Relaxed crystal structures

KCu3I4 (I222), relaxed in r2SCAN+rVV10:
{"group": "I222", "cell": {"a": 7.148, "b": 8.209, "c": 8.611}, "sites": [["K", "2a", 0, 0, 0], ["Cu", "2c", 0, 0, 0.5], ["Cu", "4j", 0, 0.5, 0.146], ["I", "8k", 0.2745, 0.3207, 0.1672]]}

RbCu3I4 (P2), relaxed in r2SCAN+rVV10:
{"group": "P2", "cell": {"a": 5.57, "b": 6.181, "c": 8.17, "beta": 110.56}, "sites": [["Rb", "1d", 0.5, 0.75, 0.5], ["Cu", "1c", 0.5, 0.0585, 0], ["Cu", "1a", 0, 0.5057, 0], ["Cu", "1c", 0.5, 0.4742, 0], ["I", "2e", 0.344, 0.259, 0.2228], ["I", "2e", 0.8389, 0.7693, 0.1932]]}

CsCu3I4 (P2), relaxed in r2SCAN+rVV10:
{"group": "P2", "cell": {"a": 5.664, "b": 6.181, "c": 8.478, "beta": 110.2}, "sites": [["Cs", "1d", 0.5, 0.75, 0.5], ["Cu", "1c", 0.5, 0.0529, 0], ["Cu", "1a", 0, 0.5047, 0], ["Cu", "1c", 0.5, 0.4708, 0], ["I", "2e", 0.3384, 0.2552, 0.2108], ["I", "2e", 0.8342, 0.7647, 0.184]]}

RbCu3Br4 (P2), relaxed in r2SCAN+rVV10:
{"group": "P2", "cell": {"a": 5.265, "b": 5.757, "c": 7.662, "beta": 110.32}, "sites": [["Rb", "1d", 0.5, 0.75, 0.5], ["Cu", "1c", 0.5, 0.0478, 0], ["Cu", "1a", 0, 0.4937, 0], ["Cu", "1c", 0.5, 0.483, 0], ["Br", "2e", 0.3479, 0.2544, 0.2241], ["Br", "2e", 0.8441, 0.7659, 0.1952]]}

RbCu3Br4 (P2), relaxed in r2SCAN:
{"group": "P2", "cell": {"a": 5.333, "b": 5.823, "c": 7.792, "beta": 110.48}, "sites": [["Rb", "1d", 0.5, 0.75, 0.5], ["Cu", "1c", 0.5, 0.0467, 0], ["Cu", "1a", 0, 0.4963, 0], ["Cu", "1c", 0.5, 0.479, 0], ["Br", "2e", 0.3469, 0.2551, 0.2188], ["Br", "2e", 0.8399, 0.7631, 0.1914]]}

BiCu2I5 (I4/m), relaxed in r2SCAN+rVV10:
{"group": "I4/m", "cell": {"a": 9.442, "c": 6.099}, "sites": [["Bi", "2a", 0, 0, 0], ["I", "2b", 0, 0, 0.5], ["Cu", "4d", 0, 0.5, 0.25], ["I", "8h", 0.3082, 0.1164, 0]]}

RbAgCu2I4 (P2), relaxed in r2SCAN+rVV10:
{"group": "P2", "cell": {"a": 5.86, "b": 6.227, "c": 8.357, "beta": 113.81}, "sites": [["Rb", "1d", 0.5, 0.75, 0.5], ["Cu", "1c", 0.5, 0.0657, 0], ["Ag", "1a", 0, 0.5053, 0], ["Cu", "1c", 0.5, 0.4776, 0], ["I", "2e", 0.3921, 0.2547, 0.2347], ["I", "2e", 0.8324, 0.7773, 0.2018]]}

LiCu3I4 (P-43m), relaxed in r2SCAN+rVV10:
{"group": "P-43m", "cell": {"a": 5.978}, "sites": [["Cu", "3c", 0, 0.5, 0.5], ["Li", "1b", 0.5, 0.5, 0.5], ["I", "4e", 0.2406, 0.2406, 0.2406]]}

LiCu3I4 (P-43m), relaxed in r2SCAN+rVV10:
{"group": "P-43m", "cell": {"a": 6.058}, "sites": [["Cu", "3c", 0, 0.5, 0.5], ["Li", "1a", 0, 0, 0], ["I", "4e", 0.2566, 0.2566, 0.2566]]}

NaCu3I4 (P-43m), relaxed in r2SCAN+rVV10:
{"group": "P-43m", "cell": {"a": 6.211}, "sites": [["Cu", "3c", 0, 0.5, 0.5], ["Na", "1a", 0, 0, 0], ["I", "4e", 0.2693, 0.2693, 0.2693]]}

Cu2ZnSiSe4 (I-42m), relaxed in r2SCAN+rVV10:
{"group": "I-42m", "cell": {"a": 5.498, "c": 11.03}, "sites": [["Zn", "2a", 0, 0, 0], ["Si", "2b", 0, 0, 0.5], ["Cu", "4d", 0, 0.5, 0.25], ["Se", "8i", 0.2628, 0.2628, 0.1255]]}
